Relaxed structures from a DFT study of B on C's site next to O on C's site in SiC (P63mc); 4H polytype

They can include metastable forms, forms that only their symmetry keeps from distorting, and reference structures, such as a clean host or a free molecule. Many lattices were held, and may come from another functional. Learned potentials proposed many of the starting structures, and made any amorphous part.

A supercell with the defect (1 B, 46 C, 1 O and 48 Si atoms, charge -1), relaxed in r2SCAN:
96
Lattice="9.2337 5.3311 0 -9.2337 5.3311 0 0 5.3311 10.0772" pbc="T T T"
Si -4.603 2.691 0.01
Si 1.542 2.66 0.003
Si -6.15 5.323 0.024
Si 3.097 5.335 0.006
Si 6.16 5.322 0.006
Si -4.603 7.99 0.028
Si 1.536 7.994 0.009
Si 0.005 10.634 0.005
O -2.569 4.977 1.436
C -1.503 2.6 1.876
C 1.516 2.668 1.891
C 0.087 5.302 1.871
C -6.226 5.353 1.9
C 3.107 5.371 1.894
C 6.133 5.363 1.895
B -1.652 7.869 1.916
C -4.711 8.035 1.905
C 1.551 7.992 1.895
C 4.659 8.126 1.907
C -0.014 10.629 1.893
Si -1.391 4.361 2.431
Si 0.008 1.732 2.513
Si 1.585 4.444 2.516
Si 4.613 4.461 2.522
Si -6.204 7.121 2.52
Si -0.002 7.078 2.524
Si 6.151 7.138 2.515
Si 3.109 7.167 2.52
Si -1.584 9.732 2.523
Si 1.513 9.756 2.52
Si -4.643 4.656 2.622
Si -3.302 7.013 2.631
C -1.567 4.462 4.332
C 1.542 4.44 4.415
C -6.173 7.102 4.419
C 0.012 7.097 4.43
C 3.078 7.111 4.418
C 6.144 7.115 4.412
C -4.626 9.777 4.42
C -1.549 9.785 4.432
C 1.528 9.767 4.416
C -0.006 12.438 4.408
C -3.121 7.121 4.507
C 4.582 9.767 4.489
Si -3.103 5.341 5.048
Si -0.005 5.336 5.019
Si 3.077 5.337 5.043
Si -7.703 7.995 5.039
Si -1.544 7.996 5.021
Si 1.535 7.992 5.043
Si 7.681 8.009 5.005
Si -3.084 10.665 5.032
Si -0.007 10.659 5.029
Si -4.646 8.003 5.061
Si 4.605 7.991 5.057
Si 3.054 10.661 5.063
C -0.001 5.319 6.912
C -4.641 7.996 6.934
C -1.526 7.984 6.913
C 1.544 7.993 6.932
C 4.617 7.978 6.947
C -6.152 10.663 6.941
C -3.078 10.654 6.918
C 0.017 10.656 6.907
C 3.076 10.66 6.946
C 6.161 10.653 6.933
C -1.541 13.34 6.892
C 1.538 13.325 6.926
Si -3.076 8.856 7.515
Si 0.001 8.881 7.549
Si -1.518 11.553 7.501
Si -1.534 6.209 7.552
Si 1.536 6.217 7.559
Si -6.164 8.887 7.573
Si 3.079 8.88 7.571
Si 6.151 8.882 7.559
Si -4.605 11.538 7.581
Si 1.543 11.552 7.561
Si 4.618 11.553 7.566
Si -0.002 14.212 7.552
C -1.525 6.196 9.444
C -3.061 8.833 9.38
C 0.008 8.878 9.443
C 6.144 8.884 9.435
C -1.488 11.544 9.355
C 1.56 11.551 9.449
C 0.002 14.204 9.437
C 1.547 6.214 9.456
C -6.156 8.888 9.463
C 3.085 8.876 9.463
C -4.562 11.513 9.512
C 4.627 11.563 9.464
Si -2.954 10.592 9.923
Si -1.523 7.964 10.055
Si 0.029 10.661 10.056
Si -1.554 13.299 10.069

A supercell with the defect (1 B, 46 C, 1 O and 48 Si atoms, charge -1), relaxed in HSE06:
96
Lattice="9.2337 5.3311 0 -9.2337 5.3311 0 0 5.3311 10.0772" pbc="T T T"
Si -4.602 2.692 0.01
Si 1.542 2.66 0.003
Si -6.15 5.323 0.024
Si 3.097 5.335 0.006
Si 6.16 5.322 0.006
Si -4.602 7.99 0.028
Si 1.536 7.994 0.008
Si 0.005 10.634 0.005
O -2.568 4.975 1.434
C -1.503 2.6 1.876
C 1.515 2.668 1.891
C 0.088 5.302 1.871
C -6.227 5.352 1.901
C 3.109 5.372 1.895
C 6.133 5.364 1.895
B -1.656 7.865 1.917
C -4.711 8.034 1.906
C 1.551 7.992 1.895
C 4.66 8.131 1.908
C -0.016 10.628 1.894
Si -1.392 4.362 2.428
Si 0.008 1.731 2.513
Si 1.587 4.444 2.516
Si 4.613 4.461 2.523
Si -6.205 7.121 2.521
Si 0 7.077 2.524
Si 6.15 7.14 2.516
Si 3.11 7.169 2.52
Si -1.586 9.732 2.523
Si 1.512 9.755 2.52
Si -4.642 4.661 2.623
Si -3.309 7.003 2.631
C -1.567 4.463 4.332
C 1.543 4.44 4.415
C -6.173 7.102 4.419
C 0.012 7.097 4.43
C 3.078 7.111 4.419
C 6.143 7.115 4.412
C -4.626 9.776 4.42
C -1.549 9.786 4.432
C 1.528 9.766 4.416
C -0.006 12.439 4.408
C -3.122 7.12 4.507
C 4.582 9.767 4.49
Si -3.103 5.341 5.05
Si -0.005 5.335 5.018
Si 3.077 5.337 5.043
Si -7.703 7.995 5.038
Si -1.544 7.995 5.018
Si 1.535 7.992 5.042
Si 7.682 8.009 5.004
Si -3.085 10.665 5.032
Si -0.007 10.658 5.028
Si -4.646 8.003 5.061
Si 4.605 7.991 5.058
Si 3.054 10.661 5.063
C -0.001 5.319 6.912
C -4.641 7.997 6.935
C -1.526 7.984 6.912
C 1.544 7.993 6.932
C 4.616 7.978 6.948
C -6.152 10.663 6.941
C -3.078 10.654 6.919
C 0.018 10.656 6.907
C 3.076 10.66 6.947
C 6.161 10.653 6.935
C -1.541 13.34 6.892
C 1.538 13.326 6.926
Si -3.075 8.856 7.513
Si 0.001 8.882 7.549
Si -1.518 11.553 7.499
Si -1.534 6.209 7.552
Si 1.536 6.216 7.559
Si -6.164 8.887 7.573
Si 3.079 8.88 7.572
Si 6.151 8.882 7.559
Si -4.605 11.538 7.582
Si 1.543 11.552 7.561
Si 4.618 11.553 7.567
Si -0.002 14.212 7.552
C -1.525 6.196 9.444
C -3.061 8.832 9.379
C 0.008 8.879 9.443
C 6.144 8.885 9.436
C -1.486 11.545 9.354
C 1.561 11.551 9.449
C 0.002 14.204 9.437
C 1.547 6.214 9.456
C -6.157 8.888 9.463
C 3.085 8.876 9.464
C -4.562 11.513 9.513
C 4.627 11.564 9.465
Si -2.953 10.592 9.923
Si -1.523 7.965 10.055
Si 0.029 10.662 10.056
Si -1.554 13.299 10.067

A supercell with the defect (1 B, 46 C, 1 O and 48 Si atoms, charge -1), relaxed in PBEsol:
96
Lattice="9.2337 5.3311 0 -9.2337 5.3311 0 0 5.3311 10.0772" pbc="T T T"
Si -4.604 2.689 0.011
Si 1.542 2.66 0.003
Si -6.151 5.323 0.022
Si 3.097 5.334 0.006
Si 6.16 5.322 0.006
Si -4.603 7.99 0.026
Si 1.536 7.993 0.009
Si 0.006 10.635 0.006
O -2.603 4.986 1.457
C -1.506 2.602 1.877
C 1.516 2.668 1.891
C -6.221 5.349 1.899
C 0.084 5.304 1.871
C 3.109 5.372 1.895
C 6.134 5.363 1.895
B -1.654 7.869 1.919
C -4.708 8.032 1.904
C 1.551 7.99 1.895
C 4.658 8.128 1.908
C -0.015 10.628 1.894
Si -1.393 4.362 2.439
Si 0.008 1.732 2.514
Si 1.587 4.444 2.517
Si 4.614 4.459 2.522
Si -6.201 7.118 2.52
Si 0 7.08 2.524
Si 6.148 7.138 2.515
Si 3.112 7.169 2.52
Si -1.583 9.732 2.523
Si 1.515 9.755 2.519
Si -4.634 4.648 2.616
Si -3.297 7.006 2.627
C -1.567 4.463 4.334
C 1.542 4.439 4.415
C -6.172 7.101 4.416
C 0.013 7.097 4.43
C 3.078 7.111 4.417
C 6.144 7.114 4.412
C -4.626 9.776 4.419
C -1.548 9.786 4.431
C 1.529 9.767 4.415
C -0.006 12.439 4.408
C -3.118 7.121 4.505
C 4.584 9.765 4.486
Si -3.103 5.341 5.049
Si -0.005 5.335 5.019
Si 3.077 5.337 5.043
Si -7.702 7.995 5.038
Si -1.542 7.997 5.018
Si 1.536 7.993 5.043
Si 7.682 8.009 5.005
Si -3.085 10.665 5.032
Si -0.006 10.659 5.029
Si -4.646 8.003 5.059
Si 4.605 7.99 5.058
Si 3.055 10.66 5.061
C -0.001 5.319 6.912
C -4.642 7.996 6.933
C -1.525 7.984 6.912
C 1.544 7.994 6.932
C 4.617 7.978 6.948
C -6.153 10.663 6.941
C -3.078 10.654 6.919
C 0.018 10.656 6.908
C 3.077 10.659 6.945
C 6.161 10.654 6.935
C -1.541 13.34 6.892
C 1.538 13.325 6.925
Si -3.076 8.856 7.512
Si 0.001 8.882 7.549
Si -1.519 11.553 7.5
Si -1.534 6.21 7.552
Si 1.535 6.217 7.559
Si -6.165 8.887 7.573
Si 3.079 8.88 7.571
Si 6.151 8.882 7.559
Si -4.606 11.538 7.582
Si 1.543 11.552 7.561
Si 4.619 11.553 7.566
Si -0.002 14.212 7.552
C -1.525 6.197 9.445
C -3.062 8.832 9.381
C 0.007 8.88 9.444
C 6.145 8.884 9.436
C -1.488 11.546 9.359
C 1.56 11.551 9.449
C 0.002 14.203 9.437
C 1.547 6.214 9.455
C -6.157 8.887 9.463
C 3.085 8.877 9.463
C -4.565 11.515 9.511
C 4.628 11.564 9.465
Si -2.961 10.596 9.917
Si -1.524 7.966 10.056
Si 0.027 10.661 10.057
Si -1.552 13.302 10.07

A supercell with the defect (1 B, 46 C, 1 O and 48 Si atoms, charge -1), relaxed in RPBE:
96
Lattice="9.2337 5.3311 0 -9.2337 5.3311 0 0 5.3311 10.0772" pbc="T T T"
Si -4.604 2.69 0.012
Si 1.542 2.66 0.003
Si -6.151 5.323 0.022
Si 3.097 5.334 0.006
Si 6.16 5.322 0.006
Si -4.602 7.991 0.026
Si 1.536 7.994 0.009
Si 0.006 10.634 0.006
O -2.608 4.988 1.46
C -1.506 2.601 1.876
C 1.516 2.667 1.891
C -6.221 5.349 1.898
C 0.084 5.305 1.871
C 3.109 5.373 1.895
C 6.135 5.363 1.895
B -1.659 7.865 1.921
C -4.708 8.034 1.903
C 1.55 7.99 1.895
C 4.659 8.132 1.91
C -0.016 10.627 1.894
Si -1.392 4.361 2.439
Si 0.008 1.731 2.514
Si 1.587 4.444 2.517
Si 4.615 4.46 2.522
Si -6.2 7.118 2.52
Si -0.003 7.081 2.523
Si 6.148 7.138 2.515
Si 3.112 7.17 2.52
Si -1.584 9.729 2.522
Si 1.515 9.754 2.519
Si -4.631 4.66 2.618
Si -3.304 6.998 2.629
C -1.567 4.463 4.334
C 1.542 4.439 4.415
C -6.171 7.101 4.417
C 0.013 7.097 4.429
C 3.078 7.11 4.417
C 6.144 7.114 4.412
C -4.626 9.776 4.419
C -1.547 9.786 4.43
C 1.53 9.767 4.415
C -0.006 12.439 4.408
C -3.117 7.122 4.507
C 4.585 9.765 4.487
Si -3.103 5.341 5.049
Si -0.005 5.335 5.019
Si 3.077 5.337 5.042
Si -7.702 7.995 5.038
Si -1.541 7.997 5.017
Si 1.537 7.992 5.042
Si 7.682 8.009 5.005
Si -3.084 10.665 5.032
Si -0.006 10.659 5.028
Si -4.646 8.003 5.059
Si 4.605 7.989 5.058
Si 3.056 10.66 5.061
C -0.001 5.319 6.912
C -4.642 7.996 6.934
C -1.525 7.984 6.912
C 1.544 7.994 6.932
C 4.617 7.978 6.948
C -6.153 10.663 6.94
C -3.078 10.654 6.919
C 0.018 10.656 6.907
C 3.077 10.659 6.946
C 6.162 10.653 6.935
C -1.541 13.34 6.892
C 1.538 13.325 6.925
Si -3.075 8.856 7.512
Si 0.001 8.882 7.549
Si -1.518 11.553 7.5
Si -1.533 6.21 7.552
Si 1.536 6.217 7.559
Si -6.165 8.887 7.573
Si 3.08 8.88 7.571
Si 6.152 8.882 7.56
Si -4.607 11.538 7.582
Si 1.543 11.552 7.561
Si 4.619 11.553 7.566
Si -0.002 14.212 7.553
C -1.525 6.196 9.445
C -3.062 8.832 9.381
C 0.008 8.879 9.443
C 6.145 8.884 9.436
C -1.487 11.547 9.359
C 1.561 11.551 9.449
C 0.001 14.203 9.438
C 1.547 6.214 9.455
C -6.157 8.887 9.463
C 3.086 8.877 9.463
C -4.565 11.515 9.51
C 4.628 11.564 9.465
Si -2.961 10.596 9.914
Si -1.523 7.966 10.055
Si 0.028 10.661 10.057
Si -1.553 13.301 10.074
